Relaxed structures from a DFT study of Cu on Rh's site at the 1/2⟨110⟩ 60° dislocation in Rh (Fm-3m)

They can include metastable forms and reference structures, such as a clean host or a free molecule. Learned potentials proposed many of the starting structures, and made any amorphous part.

The defect in the dipole's cell (CuRh629), relaxed in PBEsol with the first 426 atoms held:
630
Lattice="40.6923 0 -0.6684 1.2043 26.2167 0.6924 0 0 8.0214" pbc="T T T"
Rh 39.639 9.877 -0.299
Rh 22.783 5.244 -0.15
Rh 38.204 7.618 -0.202
Rh 35.098 9.699 -0.171
Rh 36.579 11.949 -0.233
Rh 33.828 0.95 -0.06
Rh 30.61 3.037 -0.112
Rh 35.337 3.162 -0.056
Rh 27.461 5.187 -0.125
Rh 32.133 5.243 -0.098
Rh 36.815 5.379 -0.078
Rh 24.398 7.395 -0.107
Rh 29.011 7.377 -0.102
Rh 19.806 7.525 -0.113
Rh 33.62 7.463 -0.122
Rh 25.966 9.565 -0.075
Rh 30.534 9.587 -0.102
Rh 21.406 9.667 -0.066
Rh 32.038 11.811 -0.119
Rh 38.6 1.124 0.007
Rh 40.088 3.338 0.003
Rh 2.021 7.829 0.24
Rh 0.868 5.543 0.703
Rh 36.815 22.917 0.705
Rh 38.303 25.131 0.701
Rh 2.701 1.299 0.774
Rh 40.088 20.876 0.786
Rh 41.566 23.092 0.764
Rh 7.524 1.367 0.937
Rh 4.237 3.482 0.891
Rh 40.325 14.306 0.942
Rh 38.699 18.637 0.91
Rh 12.33 1.321 1.006
Rh 9.119 3.534 1.036
Rh 40.47 7.722 1.049
Rh 38.845 12.043 1.031
Rh 37.264 16.377 1.008
Rh 13.991 3.427 1.091
Rh 5.761 5.64 1.101
Rh 37.373 9.78 1.11
Rh 35.793 14.118 1.095
Rh 25.124 5.201 1.198
Rh 29.797 5.202 1.227
Rh 20.435 5.313 1.179
Rh 34.471 5.305 1.249
Rh 15.682 5.508 1.171
Rh 10.679 5.668 1.161
Rh 22.096 7.448 1.227
Rh 26.704 7.371 1.234
Rh 31.317 7.41 1.23
Rh 35.918 7.533 1.186
Rh 17.535 7.624 1.223
Rh 13.092 7.872 1.235
Rh 32.817 9.634 1.207
Rh 34.31 11.87 1.167
Rh 36.211 1.033 1.312
Rh 32.972 3.09 1.255
Rh 37.709 3.246 1.306
Rh 39.172 5.462 1.281
Rh 8.712 7.89 1.279
Rh 23.683 9.601 1.267
Rh 28.251 9.561 1.252
Rh 19.139 9.757 1.275
Rh 14.644 9.988 1.295
Rh 10.167 10.113 1.344
Rh 16.198 12.118 1.341
Rh 4.257 7.856 1.431
Rh 5.706 10.07 1.444
Rh 7.198 12.293 1.428
Rh 11.697 12.292 1.371
Rh 13.247 14.443 1.402
Rh 8.709 14.504 1.432
Rh 14.805 16.59 1.442
Rh 2.382 25.305 1.436
Rh 2.685 12.212 1.54
Rh 4.172 14.444 1.496
Rh 1.112 16.556 1.548
Rh 5.676 16.668 1.478
Rh 10.244 16.691 1.451
Rh 2.59 18.792 1.498
Rh 7.199 18.879 1.478
Rh 11.812 18.861 1.483
Rh 4.077 21.012 1.474
Rh 13.427 21.012 1.526
Rh 8.749 21.069 1.501
Rh 5.6 23.218 1.488
Rh 7.151 25.407 1.544
Rh 1.209 9.975 1.613
Rh 15.054 23.141 1.586
Rh 10.326 23.24 1.551
Rh 11.919 25.398 1.622
Rh 35.906 25.035 1.999
Rh 0.304 1.219 2.051
Rh 1.797 3.434 2.077
Rh 37.731 20.793 2.1
Rh 39.194 23.009 2.075
Rh 40.692 25.222 2.07
Rh 5.11 1.342 2.204
Rh 40.986 18.722 2.196
Rh 9.931 1.367 2.315
Rh 6.673 3.512 2.323
Rh 3.327 5.594 2.303
Rh 41.111 12.137 2.288
Rh 39.531 16.474 2.272
Rh 36.434 18.532 2.334
Rh 14.732 1.227 2.363
Rh 16.392 3.313 2.441
Rh 11.568 3.517 2.406
Rh 39.639 9.877 2.374
Rh 36.579 11.949 2.441
Rh 38.059 14.212 2.351
Rh 22.783 5.244 2.524
Rh 27.461 5.187 2.549
Rh 18.073 5.403 2.511
Rh 13.223 5.612 2.504
Rh 8.193 5.663 2.482
Rh 38.204 7.618 2.472
Rh 35.098 9.699 2.502
Rh 33.828 0.95 2.613
Rh 30.61 3.037 2.562
Rh 35.337 3.162 2.617
Rh 32.133 5.243 2.576
Rh 36.815 5.379 2.596
Rh 24.398 7.395 2.567
Rh 29.011 7.377 2.572
Rh 19.806 7.525 2.561
Rh 33.62 7.463 2.552
Rh 15.296 7.746 2.563
Rh 10.905 7.923 2.589
Rh 25.966 9.565 2.599
Rh 30.534 9.587 2.572
Rh 21.406 9.667 2.608
Rh 16.886 9.868 2.619
Rh 32.038 11.811 2.554
Rh 38.6 1.124 2.681
Rh 40.088 3.338 2.677
Rh 6.492 7.859 2.666
Rh 7.936 10.096 2.723
Rh 12.404 10.082 2.652
Rh 18.446 12.002 2.666
Rh 13.949 12.223 2.691
Rh 9.446 12.31 2.731
Rh 15.511 14.36 2.73
Rh 4.946 12.263 2.812
Rh 6.442 14.485 2.795
Rh 10.978 14.492 2.751
Rh 3.393 16.621 2.843
Rh 7.96 16.694 2.798
Rh 12.528 16.655 2.783
Rh 4.893 18.845 2.82
Rh 14.114 18.809 2.823
Rh 9.506 18.885 2.816
Rh 1.739 20.95 2.801
Rh 6.413 21.054 2.822
Rh 3.238 23.165 2.794
Rh 4.764 25.371 2.82
Rh 2.021 7.829 2.913
Rh 3.464 10.04 2.855
Rh 1.901 14.385 2.884
Rh 11.086 21.055 2.852
Rh 7.963 23.243 2.859
Rh 12.687 23.206 2.908
Rh 9.538 25.418 2.928
Rh 14.3 25.339 2.979
Rh 2.701 1.299 3.447
Rh 0.868 5.543 3.376
Rh 36.815 22.917 3.379
Rh 41.566 23.092 3.438
Rh 38.303 25.131 3.375
Rh 40.088 20.876 3.459
Rh 7.524 1.367 3.611
Rh 4.237 3.482 3.565
Rh 40.325 14.306 3.616
Rh 38.699 18.637 3.584
Rh 12.33 1.321 3.679
Rh 9.119 3.534 3.71
Rh 40.47 7.722 3.722
Rh 38.845 12.043 3.705
Rh 37.264 16.377 3.682
Rh 13.991 3.427 3.765
Rh 15.682 5.508 3.845
Rh 5.761 5.64 3.775
Rh 10.679 5.668 3.835
Rh 37.373 9.78 3.784
Rh 34.31 11.87 3.84
Rh 35.793 14.118 3.769
Rh 32.972 3.09 3.929
Rh 25.124 5.201 3.871
Rh 29.797 5.202 3.901
Rh 20.435 5.313 3.852
Rh 34.471 5.305 3.923
Rh 22.096 7.448 3.901
Rh 26.704 7.371 3.908
Rh 31.317 7.41 3.904
Rh 35.918 7.533 3.86
Rh 17.535 7.624 3.897
Rh 13.092 7.872 3.909
Rh 23.683 9.601 3.941
Rh 28.251 9.561 3.926
Rh 32.817 9.634 3.881
Rh 19.139 9.757 3.949
Rh 36.211 1.033 3.985
Rh 37.709 3.246 3.98
Rh 39.172 5.462 3.955
Rh 8.712 7.89 3.953
Rh 14.644 9.988 3.969
Rh 10.167 10.113 4.018
Rh 16.198 12.118 4.015
Rh 11.697 12.292 4.044
Rh 4.257 7.856 4.105
Rh 5.706 10.07 4.117
Rh 7.198 12.293 4.102
Rh 13.247 14.443 4.076
Rh 8.709 14.504 4.106
Rh 14.805 16.59 4.116
Rh 10.244 16.691 4.125
Rh 4.077 21.012 4.148
Rh 2.382 25.305 4.11
Rh 2.685 12.212 4.213
Rh 4.172 14.444 4.17
Rh 1.112 16.556 4.222
Rh 5.676 16.668 4.152
Rh 2.59 18.792 4.172
Rh 7.199 18.879 4.152
Rh 11.812 18.861 4.156
Rh 13.427 21.012 4.2
Rh 8.749 21.069 4.175
Rh 5.6 23.218 4.161
Rh 10.326 23.24 4.225
Rh 7.151 25.407 4.217
Rh 1.209 9.975 4.286
Rh 15.054 23.141 4.26
Rh 11.919 25.398 4.295
Rh 0.304 1.219 4.725
Rh 39.194 23.009 4.749
Rh 35.906 25.035 4.672
Rh 40.692 25.222 4.744
Rh 1.797 3.434 4.751
Rh 37.731 20.793 4.774
Rh 5.11 1.342 4.877
Rh 39.531 16.474 4.946
Rh 40.986 18.722 4.87
Rh 14.732 1.227 5.036
Rh 9.931 1.367 4.989
Rh 6.672 3.512 4.996
Rh 3.327 5.594 4.977
Rh 39.639 9.877 5.048
Rh 41.111 12.137 4.962
Rh 38.059 14.212 5.025
Rh 36.434 18.532 5.008
Rh 16.392 3.313 5.115
Rh 11.568 3.517 5.079
Rh 38.204 7.618 5.146
Rh 36.579 11.949 5.114
Rh 30.61 3.037 5.236
Rh 22.783 5.244 5.198
Rh 27.461 5.187 5.223
Rh 32.133 5.243 5.25
Rh 18.073 5.403 5.184
Rh 13.223 5.612 5.177
Rh 8.193 5.663 5.156
Rh 24.398 7.395 5.241
Rh 29.011 7.377 5.246
Rh 19.806 7.525 5.234
Rh 33.62 7.463 5.226
Rh 15.296 7.746 5.237
Rh 30.534 9.587 5.246
Rh 35.098 9.699 5.176
Rh 32.038 11.811 5.228
Rh 33.828 0.95 5.287
Rh 35.337 3.162 5.291
Rh 40.088 3.338 5.35
Rh 36.815 5.379 5.27
Rh 6.492 7.859 5.34
Rh 10.905 7.923 5.263
Rh 25.966 9.565 5.272
Rh 21.406 9.667 5.282
Rh 16.886 9.868 5.293
Rh 12.404 10.082 5.325
Rh 18.446 12.002 5.34
Rh 38.6 1.124 5.354
Rh 7.936 10.096 5.397
Rh 13.949 12.223 5.365
Rh 9.446 12.31 5.404
Rh 15.511 14.36 5.403
Rh 10.978 14.492 5.425
Rh 3.464 10.04 5.529
Rh 4.946 12.263 5.486
Rh 6.442 14.485 5.469
Rh 3.393 16.621 5.517
Rh 7.96 16.694 5.472
Rh 12.528 16.655 5.456
Rh 4.893 18.845 5.494
Rh 14.114 18.809 5.497
Rh 9.506 18.885 5.49
Rh 1.739 20.95 5.475
Rh 6.413 21.054 5.496
Rh 11.086 21.055 5.526
Rh 3.238 23.165 5.468
Rh 7.963 23.243 5.533
Rh 4.764 25.371 5.494
Rh 2.021 7.829 5.587
Rh 1.901 14.385 5.557
Rh 12.687 23.206 5.582
Rh 9.538 25.418 5.602
Rh 14.3 25.339 5.653
Rh 0.868 5.543 6.05
Rh 38.303 25.131 6.049
Rh 2.701 1.299 6.121
Rh 40.088 20.876 6.133
Rh 36.815 22.917 6.052
Rh 41.566 23.092 6.112
Rh 4.237 3.482 6.239
Rh 7.524 1.367 6.284
Rh 40.325 14.306 6.29
Rh 38.699 18.637 6.258
Rh 12.33 1.321 6.353
Rh 13.991 3.427 6.438
Rh 9.119 3.534 6.383
Rh 5.761 5.64 6.449
Rh 40.47 7.722 6.396
Rh 38.845 12.043 6.378
Rh 35.793 14.118 6.442
Rh 37.264 16.377 6.356
Rh 25.124 5.201 6.545
Rh 20.435 5.313 6.526
Rh 15.682 5.508 6.518
Rh 10.679 5.668 6.509
Rh 35.918 7.533 6.533
Rh 37.373 9.78 6.457
Rh 34.31 11.87 6.514
Rh 32.972 3.09 6.603
Rh 29.797 5.202 6.575
Rh 34.471 5.305 6.596
Rh 39.172 5.462 6.629
Rh 22.096 7.448 6.574
Rh 26.704 7.371 6.581
Rh 31.317 7.41 6.577
Rh 17.535 7.624 6.571
Rh 8.712 7.89 6.627
Rh 13.092 7.872 6.583
Rh 23.683 9.601 6.614
Rh 28.251 9.561 6.599
Rh 32.817 9.634 6.554
Rh 19.139 9.757 6.622
Rh 14.644 9.988 6.643
Rh 36.211 1.033 6.659
Rh 37.709 3.246 6.654
Rh 10.167 10.113 6.691
Rh 16.198 12.118 6.689
Rh 11.697 12.292 6.718
Rh 4.257 7.856 6.778
Rh 5.706 10.071 6.791
Rh 7.198 12.293 6.775
Rh 4.172 14.444 6.843
Rh 13.247 14.443 6.75
Rh 8.709 14.504 6.78
Rh 14.805 16.59 6.79
Rh 5.676 16.668 6.826
Rh 10.244 16.691 6.799
Rh 2.59 18.792 6.846
Rh 7.199 18.879 6.826
Rh 11.812 18.861 6.83
Rh 4.077 21.012 6.821
Rh 8.749 21.069 6.848
Rh 5.6 23.218 6.835
Rh 2.382 25.305 6.784
Rh 2.685 12.212 6.887
Rh 1.112 16.556 6.895
Rh 13.427 21.012 6.874
Rh 15.054 23.141 6.934
Rh 10.326 23.24 6.898
Rh 7.151 25.407 6.891
Rh 1.209 9.975 6.96
Rh 11.919 25.398 6.969
Rh 35.906 25.035 7.346
Rh 0.304 1.219 7.398
Rh 1.797 3.434 7.424
Rh 37.731 20.793 7.447
Rh 39.194 23.009 7.422
Rh 40.692 25.222 7.417
Rh 40.986 18.722 7.544
Rh 5.11 1.342 7.551
Rh 41.111 12.137 7.635
Rh 39.531 16.474 7.62
Rh 14.732 1.227 7.71
Rh 9.931 1.367 7.662
Rh 6.672 3.512 7.67
Rh 3.327 5.594 7.651
Rh 38.059 14.212 7.698
Rh 36.434 18.532 7.681
Rh 16.392 3.313 7.788
Rh 11.568 3.517 7.753
Rh 8.193 5.663 7.829
Rh 18.073 5.403 7.858
Rh 13.223 5.612 7.851
Rh 15.296 7.746 7.911
Rh 10.905 7.924 7.936
Rh 6.492 7.859 8.014
Rh 16.886 9.868 7.967
Rh 12.404 10.082 7.999
Rh 18.446 12.002 8.014
Rh 13.949 12.223 8.038
Rh 7.936 10.096 8.07
Rh 9.446 12.31 8.078
Rh 15.511 14.36 8.078
Rh 6.442 14.485 8.143
Rh 10.978 14.492 8.1
Rh 7.96 16.694 8.146
Rh 12.528 16.655 8.131
Rh 1.739 20.95 8.149
Rh 3.238 23.165 8.142
Rh 3.464 10.04 8.202
Rh 4.946 12.263 8.16
Rh 1.901 14.385 8.232
Rh 3.393 16.621 8.191
Rh 4.893 18.845 8.168
Rh 14.114 18.809 8.171
Rh 9.506 18.885 8.164
Rh 6.413 21.054 8.171
Rh 11.086 21.055 8.2
Rh 7.963 23.243 8.207
Rh 4.764 25.371 8.168
Rh 12.687 23.206 8.256
Rh 14.3 25.339 8.327
Rh 9.538 25.418 8.276
Rh 19.525 1.007 -0.281
Rh 29.052 0.841 -0.166
Rh 24.291 0.852 -0.242
Rh 25.885 3.014 -0.173
Rh 21.158 3.113 -0.209
Rh 33.526 14.041 -0.164
Rh 27.501 11.752 -0.057
Rh 29.012 13.963 -0.052
Rh 22.965 11.814 -0.027
Rh 24.514 13.967 0.005
Rh 26.044 16.158 0.032
Rh 23.124 18.391 0.139
Rh 27.501 18.379 0.1
Cu 25.501 20.593 0.212
Rh 30.459 20.612 0.282
Rh 27.097 22.711 0.348
Rh 22.229 22.823 0.284
Rh 23.883 24.928 0.374
Rh 28.69 24.885 0.446
Rh 31.978 22.772 0.494
Rh 33.511 24.956 0.605
Rh 35.345 20.711 0.676
Rh 17.131 1.117 1.041
Rh 26.671 0.835 1.126
Rh 21.911 0.914 1.074
Rh 23.524 3.048 1.144
Rh 18.782 3.205 1.116
Rh 34.19 18.426 1.135
Rh 31.447 0.886 1.23
Rh 28.247 3.011 1.192
Rh 31.265 13.992 1.238
Rh 32.747 16.213 1.194
Rh 25.233 11.765 1.298
Rh 29.768 11.771 1.254
Rh 20.701 11.897 1.319
Rh 26.764 13.949 1.318
Rh 28.273 16.162 1.327
Rh 22.263 14.035 1.358
Rh 17.765 14.254 1.383
Rh 23.808 16.175 1.397
Rh 19.325 16.388 1.43
Rh 25.308 18.353 1.446
Rh 29.721 18.394 1.383
Rh 20.916 18.513 1.485
Rh 16.405 18.731 1.489
Rh 22.952 20.633 1.546
Rh 18.132 20.853 1.539
Rh 28.04 20.591 1.576
Rh 19.817 22.944 1.608
Rh 24.633 22.729 1.652
Rh 29.547 22.743 1.736
Rh 26.278 24.879 1.739
Rh 21.48 25.026 1.69
Rh 16.687 25.248 1.659
Rh 32.896 20.662 1.76
Rh 31.106 24.914 1.853
Rh 34.417 22.822 1.976
Rh 24.292 0.855 2.431
Rh 19.524 1.008 2.392
Rh 35.002 16.279 2.437
Rh 29.06 0.848 2.51
Rh 25.885 3.014 2.5
Rh 21.158 3.112 2.466
Rh 33.526 14.041 2.51
Rh 22.964 11.814 2.647
Rh 27.501 11.754 2.617
Rh 29.012 13.964 2.622
Rh 30.505 16.184 2.606
Rh 31.955 18.396 2.616
Rh 24.514 13.965 2.678
Rh 20.013 14.139 2.709
Rh 26.043 16.148 2.702
Rh 21.568 16.269 2.753
Rh 17.072 16.498 2.775
Rh 23.121 18.381 2.812
Rh 27.497 18.374 2.773
Rh 18.675 18.631 2.825
Rh 25.558 20.589 2.875
Rh 20.516 20.749 2.881
Rh 15.773 20.943 2.871
Rh 17.428 23.051 2.935
Rh 30.463 20.616 2.957
Rh 27.096 22.716 3.014
Rh 22.217 22.822 2.962
Rh 23.881 24.925 3.049
Rh 19.079 25.141 3.009
Rh 28.689 24.886 3.119
Rh 31.981 22.776 3.166
Rh 33.511 24.957 3.279
Rh 35.343 20.711 3.35
Rh 21.917 0.902 3.748
Rh 17.13 1.117 3.715
Rh 26.673 0.834 3.799
Rh 23.523 3.047 3.817
Rh 18.782 3.204 3.789
Rh 34.19 18.426 3.809
Rh 31.447 0.885 3.905
Rh 28.247 3.012 3.866
Rh 29.768 11.772 3.928
Rh 31.265 13.991 3.911
Rh 32.747 16.213 3.867
Rh 25.234 11.766 3.971
Rh 20.7 11.896 3.993
Rh 22.262 14.034 4.032
Rh 26.762 13.959 3.992
Rh 28.273 16.167 4
Rh 17.765 14.254 4.057
Rh 23.808 16.173 4.07
Rh 19.326 16.388 4.104
Rh 25.304 18.337 4.128
Rh 29.721 18.396 4.057
Rh 20.915 18.512 4.159
Rh 16.405 18.731 4.162
Rh 22.997 20.64 4.218
Rh 28.03 20.593 4.247
Rh 18.141 20.853 4.212
Rh 24.648 22.723 4.327
Rh 19.814 22.946 4.282
Rh 16.686 25.248 4.333
Rh 32.878 20.66 4.43
Rh 29.545 22.743 4.41
Rh 26.283 24.883 4.414
Rh 21.475 25.028 4.362
Rh 31.103 24.913 4.526
Rh 34.414 22.82 4.649
Rh 24.293 0.854 5.107
Rh 19.524 1.008 5.067
Rh 21.158 3.113 5.138
Rh 35.002 16.279 5.111
Rh 29.059 0.847 5.183
Rh 25.885 3.014 5.175
Rh 33.526 14.041 5.184
Rh 22.964 11.814 5.32
Rh 27.501 11.755 5.29
Rh 29.012 13.964 5.295
Rh 30.504 16.183 5.279
Rh 31.956 18.392 5.29
Rh 24.513 13.965 5.353
Rh 20.013 14.139 5.382
Rh 26.043 16.148 5.381
Rh 21.568 16.269 5.428
Rh 17.072 16.498 5.449
Rh 27.495 18.375 5.448
Rh 23.12 18.381 5.485
Rh 18.676 18.63 5.499
Rh 20.515 20.75 5.55
Rh 15.774 20.943 5.544
Rh 25.554 20.58 5.572
Rh 30.462 20.614 5.632
Rh 22.219 22.824 5.63
Rh 17.428 23.051 5.609
Rh 27.089 22.713 5.704
Rh 23.881 24.925 5.724
Rh 19.079 25.14 5.684
Rh 31.98 22.774 5.843
Rh 28.688 24.885 5.794
Rh 35.346 20.711 6.023
Rh 33.511 24.957 5.953
Rh 21.911 0.914 6.421
Rh 17.131 1.117 6.389
Rh 26.671 0.834 6.473
Rh 23.524 3.047 6.491
Rh 28.247 3.011 6.54
Rh 18.781 3.205 6.463
Rh 32.747 16.213 6.541
Rh 34.19 18.425 6.483
Rh 31.446 0.885 6.579
Rh 25.233 11.764 6.645
Rh 29.768 11.771 6.602
Rh 31.265 13.991 6.585
Rh 20.7 11.897 6.667
Rh 26.764 13.949 6.667
Rh 22.262 14.034 6.706
Rh 17.765 14.254 6.731
Rh 23.807 16.174 6.745
Rh 28.272 16.163 6.675
Rh 29.722 18.392 6.729
Rh 19.325 16.388 6.777
Rh 25.302 18.341 6.813
Rh 20.916 18.514 6.833
Rh 16.405 18.731 6.836
Rh 22.939 20.633 6.888
Rh 28.034 20.588 6.918
Rh 18.132 20.853 6.886
Rh 24.644 22.722 7.002
Rh 19.817 22.944 6.957
Rh 21.48 25.026 7.036
Rh 16.686 25.248 7.006
Rh 32.896 20.661 7.106
Rh 29.541 22.739 7.084
Rh 26.277 24.877 7.091
Rh 31.104 24.912 7.199
Rh 34.417 22.822 7.323
Rh 35.002 16.279 7.785
Rh 30.504 16.182 7.953
Rh 31.954 18.396 7.964
Rh 20.014 14.14 8.056
Rh 21.568 16.272 8.102
Rh 17.072 16.499 8.122
Rh 18.676 18.633 8.173
Rh 20.515 20.75 8.227
Rh 15.775 20.943 8.219
Rh 17.429 23.051 8.283
Rh 19.08 25.14 8.357
